Relaxed structures from a DFT study of the hcp Ru(0001) / 3.5 O atoms per nm² / hcp Ru(0001) junction

They can include metastable forms and reference structures, such as a clean host or a free molecule. Learned potentials proposed many of the starting structures, and made any amorphous part.

The stack (2 O and 89 Ru atoms), relaxed in r2SCAN under constraints:
91
Lattice="8.1131 0 0 -4.0565 7.0261 0 0 0 33" pbc="T T F"
Ru 0 1.561 6.5
Ru 2.704 1.561 6.5
Ru 5.409 1.561 6.5
Ru -1.352 3.903 6.5
Ru 1.352 3.903 6.5
Ru 4.057 3.903 6.5
Ru -2.704 6.245 6.5
Ru 0 6.245 6.5
Ru 2.704 6.245 6.5
Ru 0 0 8.631
Ru 2.704 0 8.631
Ru 5.409 0 8.631
Ru -1.352 2.342 8.631
Ru 1.352 2.342 8.631
Ru 4.057 2.342 8.631
Ru -2.704 4.684 8.631
Ru 0 4.684 8.631
Ru 2.704 4.684 8.631
Ru 0 1.561 10.736
Ru 4.056 3.904 10.737
Ru 2.705 1.563 10.763
Ru 5.408 1.563 10.763
Ru -1.354 3.902 10.763
Ru 1.354 3.902 10.763
Ru -2.705 6.243 10.764
Ru 0 6.245 10.753
Ru 2.705 6.243 10.764
Ru 4.056 2.343 12.901
Ru 1.397 2.368 12.902
Ru 6.716 2.368 12.902
Ru -2.705 4.684 12.901
Ru 0 4.698 12.912
Ru 2.704 4.684 12.901
Ru -1.342 7.02 12.911
Ru 1.341 7.02 12.911
Ru 4.056 6.975 12.903
O 0 1.562 14.015
Ru 2.781 1.56 15.045
Ru 5.332 1.56 15.045
Ru 4.056 3.905 15.015
Ru -1.388 3.972 15.044
Ru 1.388 3.972 15.045
Ru -2.664 6.182 15.046
Ru 0 6.248 15.031
Ru 2.664 6.182 15.046
O 0 1.562 16.371
Ru 4.056 2.305 17.249
Ru 1.51 2.435 17.217
Ru 6.602 2.435 17.216
Ru -2.669 4.705 17.248
Ru 0 4.708 17.203
Ru 2.669 4.705 17.248
Ru 4.056 6.845 17.218
Ru -1.335 7.017 17.204
Ru 1.335 7.017 17.204
Ru 1.343 0.789 19.398
Ru 4.056 0.777 19.405
Ru 6.769 0.789 19.398
Ru 0 3.116 19.399
Ru 2.699 3.123 19.405
Ru 5.413 3.123 19.405
Ru -1.347 5.471 19.404
Ru 1.346 5.471 19.404
Ru 4.056 5.471 19.405
Ru -0.001 0.001 21.522
Ru 2.701 0.004 21.512
Ru 5.411 0.004 21.512
Ru -1.354 2.346 21.522
Ru 1.353 2.346 21.522
Ru 4.056 2.342 21.535
Ru -2.7 4.689 21.533
Ru -0.001 4.686 21.512
Ru 2.699 4.689 21.533
Ru 1.352 0.785 23.644
Ru 4.056 0.785 23.644
Ru 6.76 0.785 23.644
Ru -0.001 3.127 23.644
Ru 2.704 3.127 23.644
Ru 5.408 3.127 23.644
Ru -1.353 5.469 23.644
Ru 1.352 5.469 23.644
Ru 4.056 5.469 23.644
Ru -0.001 0.004 25.775
Ru 2.704 0.004 25.775
Ru 5.408 0.004 25.775
Ru -1.353 2.346 25.775
Ru 1.352 2.346 25.775
Ru 4.056 2.346 25.775
Ru -2.705 4.688 25.775
Ru -0.001 4.688 25.775
Ru 2.704 4.688 25.775

The stack (2 O and 89 Ru atoms), relaxed in r2SCAN under constraints:
91
Lattice="8.1131 0 0 -4.0565 7.0261 0 0 0 33" pbc="T T F"
Ru 0 1.561 6.5
Ru 2.704 1.561 6.5
Ru 5.409 1.561 6.5
Ru -1.352 3.903 6.5
Ru 1.352 3.903 6.5
Ru 4.057 3.903 6.5
Ru -2.704 6.245 6.5
Ru 0 6.245 6.5
Ru 2.704 6.245 6.5
Ru 0 0 8.631
Ru 2.704 0 8.631
Ru 5.409 0 8.631
Ru -1.352 2.342 8.631
Ru 1.352 2.342 8.631
Ru 4.057 2.342 8.631
Ru -2.704 4.684 8.631
Ru 0 4.684 8.631
Ru 2.704 4.684 8.631
Ru -0.003 1.566 10.742
Ru 5.411 1.563 10.743
Ru -1.349 3.898 10.743
Ru 2.703 1.565 10.753
Ru 1.349 3.902 10.752
Ru 4.057 3.901 10.761
Ru -2.709 6.243 10.754
Ru 0.004 6.241 10.754
Ru 2.703 6.247 10.761
Ru -0.003 0.007 12.895
Ru 5.406 0 12.909
Ru -1.352 2.342 12.913
Ru 1.352 2.344 12.916
Ru 4.055 2.342 12.908
Ru -2.701 4.679 12.895
Ru 0 4.684 12.916
Ru 2.699 4.682 12.883
Ru -1.354 7.025 12.855
Ru -0.005 1.568 15.043
Ru 2.7 1.615 15.012
Ru 5.425 1.571 15.02
Ru -1.35 3.896 15.044
Ru 1.342 3.899 15.033
Ru 4.066 3.906 15.025
Ru -2.779 6.204 14.976
Ru 0.043 6.216 15.013
Ru 2.71 6.254 15.024
O -1.419 6.99 16.074
Ru -1.328 2.359 17.25
Ru 1.3 2.428 17.238
Ru 4.076 2.542 17.165
Ru 0.048 4.599 17.238
Ru 2.695 4.68 17.222
Ru 5.398 4.679 17.221
Ru 1.533 6.943 17.165
Ru 4.046 7.023 17.222
O 3.899 0.691 17.703
Ru 1.352 0.769 19.441
Ru 6.769 0.777 19.424
Ru -0.007 3.121 19.421
Ru 2.695 3.12 19.411
Ru 5.407 3.135 19.423
Ru -1.364 5.474 19.44
Ru 1.343 5.46 19.412
Ru 4.071 5.475 19.405
Ru 4.036 0.771 19.602
Ru 0.002 0.004 21.544
Ru -1.349 2.346 21.55
Ru -2.702 4.686 21.544
Ru 2.703 4.685 21.535
Ru 1.345 2.345 21.554
Ru 4.055 2.365 21.577
Ru -0.003 4.679 21.553
Ru -1.37 7.018 21.574
Ru 1.369 7.016 21.576
Ru 1.35 0.783 23.678
Ru 4.054 0.783 23.678
Ru 6.759 0.783 23.678
Ru -0.002 3.125 23.678
Ru 2.702 3.125 23.678
Ru 5.407 3.125 23.678
Ru -1.354 5.467 23.678
Ru 1.35 5.467 23.678
Ru 4.054 5.467 23.678
Ru -0.002 0.002 25.809
Ru 2.702 0.002 25.809
Ru 5.407 0.002 25.809
Ru -1.354 2.344 25.809
Ru 1.35 2.344 25.809
Ru 4.054 2.344 25.809
Ru -2.706 4.686 25.809
Ru -0.002 4.686 25.809
Ru 2.702 4.686 25.809

The stack (2 O and 89 Ru atoms), relaxed in r2SCAN under constraints:
91
Lattice="8.1131 0 0 -4.0565 7.0261 0 0 0 33" pbc="T T F"
Ru 0 1.561 6.5
Ru 2.704 1.561 6.5
Ru 5.409 1.561 6.5
Ru -1.352 3.903 6.5
Ru 1.352 3.903 6.5
Ru 4.057 3.903 6.5
Ru -2.704 6.245 6.5
Ru 0 6.245 6.5
Ru 2.704 6.245 6.5
Ru 0 0 8.631
Ru 2.704 0 8.631
Ru 5.409 0 8.631
Ru -1.352 2.342 8.631
Ru 1.352 2.342 8.631
Ru 4.057 2.342 8.631
Ru -2.704 4.684 8.631
Ru 0 4.684 8.631
Ru 2.704 4.684 8.631
Ru 0.001 1.559 10.746
Ru 5.402 1.554 10.748
Ru -1.351 3.911 10.748
Ru 2.707 1.564 10.753
Ru 1.352 3.905 10.755
Ru 4.051 3.905 10.756
Ru -2.707 6.24 10.753
Ru -0.001 6.244 10.768
Ru 2.702 6.242 10.756
Ru -1.32 2.323 12.803
Ru 1.36 2.346 12.833
Ru 4.056 7.016 12.834
Ru 2.685 0.01 12.87
Ru 4.048 2.339 12.88
Ru -2.706 4.691 12.879
Ru 0.007 4.685 12.89
Ru 2.697 4.687 12.882
Ru 1.354 7.018 12.89
O -1.022 2.152 14.739
Ru 2.762 1.675 15.026
Ru -2.774 6.135 15.023
Ru 5.304 1.47 15.132
Ru 4.009 3.93 15.076
Ru -1.328 4.039 15.133
Ru 1.382 4.008 15.079
Ru 0.004 6.241 15.084
Ru 2.628 6.166 15.08
O 0.969 0.999 15.407
Ru 1.284 0.818 17.341
Ru 4.021 0.805 17.268
Ru 6.715 0.798 17.309
Ru 5.385 3.134 17.276
Ru -0.039 3.151 17.309
Ru 2.66 3.153 17.258
Ru -1.394 5.48 17.269
Ru 1.317 5.483 17.263
Ru 4.007 5.484 17.257
Ru -0.044 1.584 19.394
Ru 2.668 1.589 19.395
Ru 5.366 1.577 19.383
Ru -1.388 3.93 19.384
Ru 1.31 3.928 19.385
Ru 4.014 3.926 19.37
Ru -2.748 6.26 19.395
Ru -0.038 6.265 19.387
Ru 2.661 6.267 19.384
Ru 1.311 0.801 21.533
Ru 4.015 0.8 21.528
Ru 6.717 0.801 21.534
Ru -0.043 3.144 21.534
Ru 2.664 3.146 21.526
Ru 5.366 3.144 21.523
Ru -1.393 5.486 21.528
Ru 1.313 5.485 21.539
Ru 4.013 5.483 21.526
Ru -0.04 1.582 23.656
Ru 2.665 1.582 23.656
Ru 5.369 1.582 23.656
Ru -1.392 3.924 23.656
Ru 1.312 3.924 23.656
Ru 4.017 3.924 23.656
Ru -2.744 6.266 23.656
Ru -0.04 6.266 23.656
Ru 2.665 6.266 23.656
Ru 1.312 0.801 25.787
Ru 4.017 0.801 25.787
Ru 6.721 0.801 25.787
Ru -0.04 3.143 25.787
Ru 2.665 3.143 25.787
Ru 5.369 3.143 25.787
Ru -1.392 5.485 25.787
Ru 1.312 5.485 25.787
Ru 4.017 5.485 25.787

The stack (2 O and 88 Ru atoms), relaxed in r2SCAN under constraints:
90
Lattice="8.1131 0 0 -4.0565 7.0261 0 0 0 33" pbc="T T F"
Ru 0 1.561 6.5
Ru 2.704 1.561 6.5
Ru 5.409 1.561 6.5
Ru -1.352 3.903 6.5
Ru 1.352 3.903 6.5
Ru 4.057 3.903 6.5
Ru -2.704 6.245 6.5
Ru 0 6.245 6.5
Ru 2.704 6.245 6.5
Ru 0 0 8.631
Ru 2.704 0 8.631
Ru 5.409 0 8.631
Ru -1.352 2.342 8.631
Ru 1.352 2.342 8.631
Ru 4.057 2.342 8.631
Ru -2.704 4.684 8.631
Ru 0 4.684 8.631
Ru 2.704 4.684 8.631
Ru 0 1.559 10.741
Ru 5.412 1.561 10.745
Ru -1.346 3.904 10.747
Ru -2.699 6.248 10.747
Ru 2.707 6.246 10.747
Ru 2.704 1.557 10.755
Ru 1.35 3.903 10.754
Ru 4.053 3.901 10.758
Ru -0.001 6.243 10.774
Ru 0.001 0.002 12.877
Ru -1.348 2.339 12.876
Ru 1.351 2.34 12.897
Ru 4.058 2.318 12.879
Ru -0.011 4.7 12.893
Ru 2.685 4.694 12.878
Ru 5.408 4.682 12.882
Ru -1.341 7.006 12.893
Ru 1.349 7.023 12.876
Ru -0.009 1.554 15.045
Ru 2.625 1.567 15.03
Ru 5.489 1.587 14.999
Ru 1.32 3.828 15.03
Ru -1.412 3.869 15.004
Ru 4.066 3.906 14.992
Ru -2.76 6.206 15.004
Ru 2.77 6.297 14.999
O 4.101 0.642 16.102
O 1.252 5.569 16.1
Ru 0 0.005 17.199
Ru -1.348 2.342 17.199
Ru 1.287 2.306 17.211
Ru 4.033 2.384 17.172
Ru -0.136 4.624 17.203
Ru 2.728 4.644 17.173
Ru 5.362 4.657 17.158
Ru -1.473 6.941 17.203
Ru -0.055 1.53 19.32
Ru 2.669 1.517 19.325
Ru 5.364 1.512 19.31
Ru -1.412 3.872 19.326
Ru 1.296 3.893 19.324
Ru 4.002 3.872 19.306
Ru -2.761 6.21 19.325
Ru -0.052 6.215 19.327
Ru 2.638 6.231 19.31
Ru 1.301 2.311 21.445
Ru 4.004 2.308 21.449
Ru 2.649 4.655 21.448
Ru 1.297 6.995 21.429
Ru 6.699 2.307 21.456
Ru -0.059 4.651 21.457
Ru 5.353 4.652 21.462
Ru -1.41 6.992 21.456
Ru 3.996 6.99 21.456
Ru -0.056 1.528 23.572
Ru 2.649 1.528 23.572
Ru 5.353 1.528 23.572
Ru -1.408 3.87 23.572
Ru 1.297 3.87 23.572
Ru 4.001 3.87 23.572
Ru -2.76 6.212 23.572
Ru -0.056 6.212 23.572
Ru 2.649 6.212 23.572
Ru 1.297 2.308 25.703
Ru 4.001 2.308 25.703
Ru 6.705 2.308 25.703
Ru -0.056 4.65 25.703
Ru 2.649 4.65 25.703
Ru 5.353 4.65 25.703
Ru -1.408 6.992 25.703
Ru 1.297 6.992 25.703
Ru 4.001 6.992 25.703

One of the parted halves (1 O and 53 Ru atoms), relaxed in r2SCAN with the first 18 atoms held:
54
Lattice="8.1131 0 0 -4.0565 7.0261 0 0 0 33" pbc="T T F"
Ru 0 1.561 6.5
Ru 2.704 1.561 6.5
Ru 5.409 1.561 6.5
Ru -1.352 3.903 6.5
Ru 1.352 3.903 6.5
Ru 4.057 3.903 6.5
Ru -2.704 6.245 6.5
Ru 0 6.245 6.5
Ru 2.704 6.245 6.5
Ru 0 0 8.631
Ru 2.704 0 8.631
Ru 5.409 0 8.631
Ru -1.352 2.342 8.631
Ru 1.352 2.342 8.631
Ru 4.057 2.342 8.631
Ru -2.704 4.684 8.631
Ru 0 4.684 8.631
Ru 2.704 4.684 8.631
Ru 2.705 1.567 10.747
Ru 5.408 1.561 10.743
Ru 1.352 3.904 10.749
Ru 4.054 3.901 10.749
Ru -2.705 6.245 10.738
Ru 0.005 6.244 10.747
Ru 0 1.565 10.765
Ru -1.349 3.9 10.765
Ru 2.701 6.245 10.75
Ru -1.351 2.342 12.907
Ru 1.358 2.334 12.896
Ru 4.05 2.342 12.898
Ru -2.705 4.692 12.871
Ru -0.004 4.694 12.898
Ru 2.71 4.687 12.919
Ru -4.049 7.021 12.873
Ru -1.354 7.024 12.889
Ru 1.349 7.02 12.898
Ru 2.708 1.528 15.039
Ru -0.003 1.562 15.046
Ru 5.402 1.557 14.997
Ru -1.353 3.898 15.046
Ru 1.355 3.905 15.012
Ru 4.054 3.895 15.043
Ru 2.696 6.247 15.042
Ru -2.659 6.27 15.041
Ru -0.028 6.265 15.035
Ru 5.376 4.725 17.043
Ru 4.078 6.973 17.043
Ru -1.291 2.377 17.132
Ru 1.331 2.405 17.053
Ru 3.97 2.392 17.117
Ru 0.042 4.635 17.051
Ru 2.697 4.682 17.066
Ru 1.351 6.923 17.115
O 5.369 1.533 18.214

One of the parted halves (1 O and 36 Ru atoms), relaxed in r2SCAN with the first 18 atoms held:
37
Lattice="8.1131 0 0 -4.0565 7.0261 0 0 0 33" pbc="T T F"
Ru -0.001 1.563 23.615
Ru 2.704 1.563 23.615
Ru 5.408 1.563 23.615
Ru -1.353 3.906 23.615
Ru 1.351 3.906 23.615
Ru 4.056 3.906 23.615
Ru -2.705 6.248 23.615
Ru -0.001 6.248 23.615
Ru 2.704 6.248 23.615
Ru -0.001 0.002 25.746
Ru 2.704 0.002 25.746
Ru 5.408 0.002 25.746
Ru -1.353 2.344 25.746
Ru 1.351 2.344 25.746
Ru 4.056 2.344 25.746
Ru -2.705 4.686 25.746
Ru -0.001 4.686 25.746
Ru 2.704 4.686 25.746
O -0.001 4.69 18.26
Ru -0.001 1.51 19.446
Ru 2.703 1.567 19.429
Ru 5.408 1.566 19.429
Ru -1.424 3.868 19.364
Ru 1.422 3.868 19.364
Ru 4.055 3.912 19.428
Ru -2.754 6.279 19.445
Ru -0.001 6.332 19.365
Ru 2.752 6.278 19.446
Ru -0.001 0.006 21.492
Ru 2.715 0.005 21.47
Ru 5.397 0.004 21.47
Ru 4.056 2.347 21.498
Ru -1.358 2.359 21.468
Ru 1.356 2.358 21.469
Ru -2.697 4.682 21.469
Ru -0.001 4.689 21.529
Ru 2.696 4.682 21.469

One of the parted halves (1 O and 54 Ru atoms), relaxed in r2SCAN with the first 18 atoms held:
55
Lattice="8.1131 0 0 -4.0565 7.0261 0 0 0 33" pbc="T T F"
Ru 0 1.561 6.5
Ru 2.704 1.561 6.5
Ru 5.409 1.561 6.5
Ru -1.352 3.903 6.5
Ru 1.352 3.903 6.5
Ru 4.057 3.903 6.5
Ru -2.704 6.245 6.5
Ru 0 6.245 6.5
Ru 2.704 6.245 6.5
Ru 0 0 8.631
Ru 2.704 0 8.631
Ru 5.409 0 8.631
Ru -1.352 2.342 8.631
Ru 1.352 2.342 8.631
Ru 4.057 2.342 8.631
Ru -2.704 4.684 8.631
Ru 0 4.684 8.631
Ru 2.704 4.684 8.631
Ru 2.704 1.561 10.744
Ru -1.352 3.903 10.729
Ru -0.004 1.559 10.751
Ru 5.412 1.559 10.751
Ru 1.353 3.908 10.751
Ru 4.056 3.908 10.751
Ru -2.708 6.244 10.752
Ru 0.004 6.244 10.752
Ru 2.704 6.246 10.751
Ru 0.004 0.002 12.911
Ru 5.405 0.002 12.911
Ru -1.352 2.342 12.904
Ru 1.352 2.342 12.882
Ru 4.056 2.342 12.882
Ru 0.001 4.684 12.904
Ru 2.704 4.678 12.909
Ru 5.408 4.683 12.904
Ru -1.352 7.025 12.882
Ru -0.009 1.563 15.048
Ru 2.704 1.563 15.023
Ru 5.417 1.563 15.048
Ru -1.352 3.904 14.993
Ru -2.708 6.237 15.049
Ru 0.004 6.237 15.05
Ru 2.704 6.246 15.031
Ru 1.345 3.912 15.05
Ru 4.063 3.911 15.05
Ru 0.008 0.006 17.089
Ru 5.401 0.006 17.088
Ru 2.704 0.057 17.065
Ru 1.403 2.315 17.065
Ru 4.006 2.316 17.065
Ru 6.761 2.255 17.139
Ru 0.071 4.727 17.141
Ru 2.704 4.679 17.087
Ru 5.336 4.728 17.141
O -1.353 3.9 18.245

One of the parted halves (1 O and 35 Ru atoms), relaxed in r2SCAN with the first 18 atoms held:
36
Lattice="8.1131 0 0 -4.0565 7.0261 0 0 0 33" pbc="T T F"
Ru -0.001 1.563 23.615
Ru 2.704 1.563 23.615
Ru 5.408 1.563 23.615
Ru -1.353 3.906 23.615
Ru 1.351 3.906 23.615
Ru 4.056 3.906 23.615
Ru -2.705 6.248 23.615
Ru -0.001 6.248 23.615
Ru 2.704 6.248 23.615
Ru -0.001 0.002 25.746
Ru 2.704 0.002 25.746
Ru 5.408 0.002 25.746
Ru -1.353 2.344 25.746
Ru 1.351 2.344 25.746
Ru 4.056 2.344 25.746
Ru -2.705 4.686 25.746
Ru -0.001 4.686 25.746
Ru 2.704 4.686 25.746
O 5.371 0.022 18.298
Ru 5.413 1.664 19.387
Ru -1.366 3.91 19.444
Ru -0.092 6.193 19.384
Ru 2.764 6.21 19.375
Ru 0.028 1.61 19.471
Ru 1.325 3.855 19.471
Ru 4.09 3.957 19.463
Ru -2.728 6.2 19.461
Ru 2.717 0.04 21.475
Ru 5.396 0.01 21.525
Ru 8.109 0.005 21.48
Ru 1.405 2.317 21.48
Ru 4.033 2.323 21.479
Ru 6.75 2.345 21.474
Ru -2.701 4.686 21.507
Ru -0.007 4.698 21.473
Ru 2.701 4.691 21.481

One of the parted halves (1 O and 44 Ru atoms), relaxed in r2SCAN with the first 18 atoms held:
45
Lattice="8.1131 0 0 -4.0565 7.0261 0 0 0 33" pbc="T T F"
Ru 0 1.561 6.5
Ru 2.704 1.561 6.5
Ru 5.409 1.561 6.5
Ru -1.352 3.903 6.5
Ru 1.352 3.903 6.5
Ru 4.057 3.903 6.5
Ru -2.704 6.245 6.5
Ru 0 6.245 6.5
Ru 2.704 6.245 6.5
Ru 0 0 8.631
Ru 2.704 0 8.631
Ru 5.409 0 8.631
Ru -1.352 2.342 8.631
Ru 1.352 2.342 8.631
Ru 4.057 2.342 8.631
Ru -2.704 4.684 8.631
Ru 0 4.684 8.631
Ru 2.704 4.684 8.631
Ru 2.7 1.552 10.746
Ru 1.342 3.9 10.747
Ru -0.002 1.557 10.752
Ru 5.408 1.554 10.751
Ru -1.345 3.903 10.76
Ru 4.051 3.898 10.771
Ru -2.699 6.246 10.759
Ru -0.004 6.24 10.769
Ru 2.701 6.244 10.751
Ru 1.339 7.019 12.845
Ru 1.35 2.341 12.895
Ru 4.063 2.328 12.913
Ru 6.742 2.34 12.91
Ru -2.696 4.687 12.885
Ru 0 4.724 12.919
Ru 2.695 4.695 12.915
Ru -1.318 7.008 12.915
Ru 4.047 7.008 12.911
Ru 0.049 1.585 14.917
Ru 2.642 1.611 14.936
Ru 1.365 3.825 14.936
Ru -1.378 3.86 14.938
Ru -2.753 6.24 14.938
Ru 5.449 1.658 15.013
Ru 4.039 3.891 14.97
Ru 2.812 6.226 15.014
O 5.642 0.132 16.113

One of the parted halves (1 O and 45 Ru atoms), relaxed in r2SCAN with the first 18 atoms held:
46
Lattice="8.1131 0 0 -4.0565 7.0261 0 0 0 33" pbc="T T F"
Ru -0.001 1.563 23.615
Ru 2.704 1.563 23.615
Ru 5.408 1.563 23.615
Ru -1.353 3.906 23.615
Ru 1.351 3.906 23.615
Ru 4.056 3.906 23.615
Ru -2.705 6.248 23.615
Ru -0.001 6.248 23.615
Ru 2.704 6.248 23.615
Ru -0.001 0.002 25.746
Ru 2.704 0.002 25.746
Ru 5.408 0.002 25.746
Ru -1.353 2.344 25.746
Ru 1.351 2.344 25.746
Ru 4.056 2.344 25.746
Ru -2.705 4.686 25.746
Ru -0.001 4.686 25.746
Ru 2.704 4.686 25.746
O 4.056 3.901 16.124
Ru 4.056 2.255 17.225
Ru -2.631 4.732 17.223
Ru 2.629 4.732 17.223
Ru 2.693 0.009 17.276
Ru 5.419 0.009 17.276
Ru -0.001 0.061 17.302
Ru -1.301 2.317 17.301
Ru 1.299 2.317 17.301
Ru -0.001 4.679 17.276
Ru -0.001 1.565 19.348
Ru 2.715 1.57 19.325
Ru 5.397 1.57 19.325
Ru -1.365 3.913 19.322
Ru 1.363 3.913 19.322
Ru -2.704 6.235 19.323
Ru -0.001 6.248 19.344
Ru 2.702 6.235 19.323
Ru 4.056 3.907 19.394
Ru -0.001 0.006 21.502
Ru 2.7 0.005 21.475
Ru 5.411 0.005 21.475
Ru -1.352 2.345 21.503
Ru 1.351 2.345 21.503
Ru 4.056 2.345 21.485
Ru -2.703 4.689 21.486
Ru -0.001 4.683 21.476
Ru 2.702 4.689 21.486

One of the parted halves (2 O and 44 Ru atoms), relaxed in r2SCAN with the first 18 atoms held:
46
Lattice="8.1131 0 0 -4.0565 7.0261 0 0 0 33" pbc="T T F"
Ru 0 1.561 6.5
Ru 2.704 1.561 6.5
Ru 5.409 1.561 6.5
Ru -1.352 3.903 6.5
Ru 1.352 3.903 6.5
Ru 4.057 3.903 6.5
Ru -2.704 6.245 6.5
Ru 0 6.245 6.5
Ru 2.704 6.245 6.5
Ru 0 0 8.631
Ru 2.704 0 8.631
Ru 5.409 0 8.631
Ru -1.352 2.342 8.631
Ru 1.352 2.342 8.631
Ru 4.057 2.342 8.631
Ru -2.704 4.684 8.631
Ru 0 4.684 8.631
Ru 2.704 4.684 8.631
Ru 5.406 1.555 10.733
Ru 2.7 6.244 10.734
Ru -0.006 1.556 10.759
Ru 2.705 1.554 10.752
Ru -1.347 3.9 10.76
Ru 1.345 3.904 10.752
Ru 4.051 3.899 10.765
Ru -2.704 6.249 10.759
Ru -0.003 6.243 10.759
Ru 1.34 2.334 12.881
Ru 4.06 2.34 12.929
Ru 6.74 2.351 12.925
Ru -2.695 4.688 12.851
Ru -0.013 4.715 12.915
Ru 2.704 4.686 12.93
Ru -1.332 6.998 12.912
Ru 1.336 7.016 12.857
Ru 4.057 7.001 12.926
Ru 0.048 1.586 14.923
Ru 2.631 1.607 14.928
Ru 1.358 3.814 14.928
Ru 5.412 1.588 14.993
Ru -1.284 3.856 14.997
Ru 3.975 3.854 15.017
Ru 2.727 6.232 14.994
Ru -2.708 6.325 14.996
O 5.475 0.039 16.058
O -2.673 4.701 16.109

One of the parted halves (45 Ru atoms), relaxed in r2SCAN with the first 18 atoms held:
45
Lattice="8.1131 0 0 -4.0565 7.0261 0 0 0 33" pbc="T T F"
Ru -0.001 1.563 23.615
Ru 2.704 1.563 23.615
Ru 5.408 1.563 23.615
Ru -1.353 3.906 23.615
Ru 1.351 3.906 23.615
Ru 4.056 3.906 23.615
Ru -2.705 6.248 23.615
Ru -0.001 6.248 23.615
Ru 2.704 6.248 23.615
Ru -0.001 0.002 25.746
Ru 2.704 0.002 25.746
Ru 5.408 0.002 25.746
Ru -1.353 2.344 25.746
Ru 1.351 2.344 25.746
Ru 4.056 2.344 25.746
Ru -2.705 4.686 25.746
Ru -0.001 4.686 25.746
Ru 2.704 4.686 25.746
Ru -0.001 0.003 17.285
Ru 2.704 0.003 17.285
Ru 5.408 0.003 17.285
Ru -1.353 2.345 17.285
Ru 1.352 2.345 17.285
Ru 4.056 2.345 17.285
Ru -2.705 4.687 17.285
Ru -0.001 4.687 17.285
Ru 2.704 4.688 17.285
Ru -0.001 1.564 19.337
Ru 2.704 1.564 19.337
Ru 5.408 1.564 19.337
Ru -1.353 3.906 19.337
Ru 1.352 3.906 19.337
Ru 4.056 3.906 19.337
Ru -2.705 6.248 19.337
Ru -0.001 6.248 19.337
Ru 2.704 6.248 19.337
Ru -0.001 0.005 21.484
Ru 2.704 0.005 21.484
Ru 5.408 0.005 21.484
Ru -1.353 2.347 21.484
Ru 1.352 2.347 21.484
Ru 4.056 2.347 21.484
Ru -2.705 4.689 21.484
Ru -0.001 4.689 21.484
Ru 2.704 4.689 21.484

One of the parted halves (1 O and 45 Ru atoms), relaxed in r2SCAN with the first 18 atoms held:
46
Lattice="8.1131 0 0 -4.0565 7.0261 0 0 0 33" pbc="T T F"
Ru 0 1.561 6.5
Ru 2.704 1.561 6.5
Ru 5.409 1.561 6.5
Ru -1.352 3.903 6.5
Ru 1.352 3.903 6.5
Ru 4.057 3.903 6.5
Ru -2.704 6.245 6.5
Ru 0 6.245 6.5
Ru 2.704 6.245 6.5
Ru 0 0 8.631
Ru 2.704 0 8.631
Ru 5.409 0 8.631
Ru -1.352 2.342 8.631
Ru 1.352 2.342 8.631
Ru 4.057 2.342 8.631
Ru -2.704 4.684 8.631
Ru 0 4.684 8.631
Ru 2.704 4.684 8.631
Ru -1.352 3.902 10.743
Ru 1.352 3.902 10.743
Ru 0 6.242 10.743
Ru 0 1.564 10.769
Ru 2.702 1.559 10.76
Ru 5.41 1.559 10.76
Ru 4.056 3.903 10.761
Ru -2.701 6.242 10.77
Ru 2.701 6.242 10.771
Ru 0 -0.001 12.901
Ru 2.703 0.012 12.923
Ru 5.41 0.013 12.923
Ru 1.364 2.334 12.924
Ru 4.057 2.34 12.852
Ru 6.749 2.335 12.923
Ru 0 4.683 12.898
Ru 2.716 4.678 12.921
Ru 5.398 4.677 12.921
Ru -1.3 3.93 14.945
Ru 1.301 3.931 14.944
Ru 0 6.187 14.943
Ru 2.629 1.516 15.023
Ru 5.482 1.516 15.023
Ru -0.001 1.569 14.97
Ru 4.055 3.992 15.022
Ru -2.694 6.238 14.969
Ru 2.693 6.238 14.97
O 4.055 2.346 16.123

One of the parted halves (1 O and 44 Ru atoms), relaxed in r2SCAN with the first 18 atoms held:
45
Lattice="8.1131 0 0 -4.0565 7.0261 0 0 0 33" pbc="T T F"
Ru -0.001 1.563 23.615
Ru 2.704 1.563 23.615
Ru 5.408 1.563 23.615
Ru -1.353 3.906 23.615
Ru 1.351 3.906 23.615
Ru 4.056 3.906 23.615
Ru -2.705 6.248 23.615
Ru -0.001 6.248 23.615
Ru 2.704 6.248 23.615
Ru -0.001 0.002 25.746
Ru 2.704 0.002 25.746
Ru 5.408 0.002 25.746
Ru -1.353 2.344 25.746
Ru 1.351 2.344 25.746
Ru 4.056 2.344 25.746
Ru -2.705 4.686 25.746
Ru -0.001 4.686 25.746
Ru 2.704 4.686 25.746
O -1.353 3.95 16.158
Ru 6.759 2.272 17.236
Ru 1.412 2.349 17.328
Ru 3.996 2.348 17.328
Ru 0.091 4.736 17.252
Ru 2.703 4.698 17.299
Ru 5.318 4.739 17.251
Ru 1.42 7.019 17.317
Ru 3.993 7.019 17.318
Ru 2.705 1.515 19.335
Ru -0.001 1.57 19.335
Ru 5.41 1.569 19.334
Ru 1.34 3.907 19.33
Ru 4.069 3.908 19.328
Ru -2.673 6.251 19.337
Ru -0.028 6.25 19.337
Ru -1.352 3.914 19.392
Ru 2.705 6.247 19.359
Ru 0.008 0.007 21.49
Ru 2.705 0.007 21.491
Ru 5.401 0.007 21.491
Ru -1.353 2.344 21.485
Ru 1.357 2.343 21.513
Ru 4.051 2.343 21.512
Ru -2.709 4.695 21.493
Ru 0.004 4.695 21.493
Ru 2.704 4.683 21.465
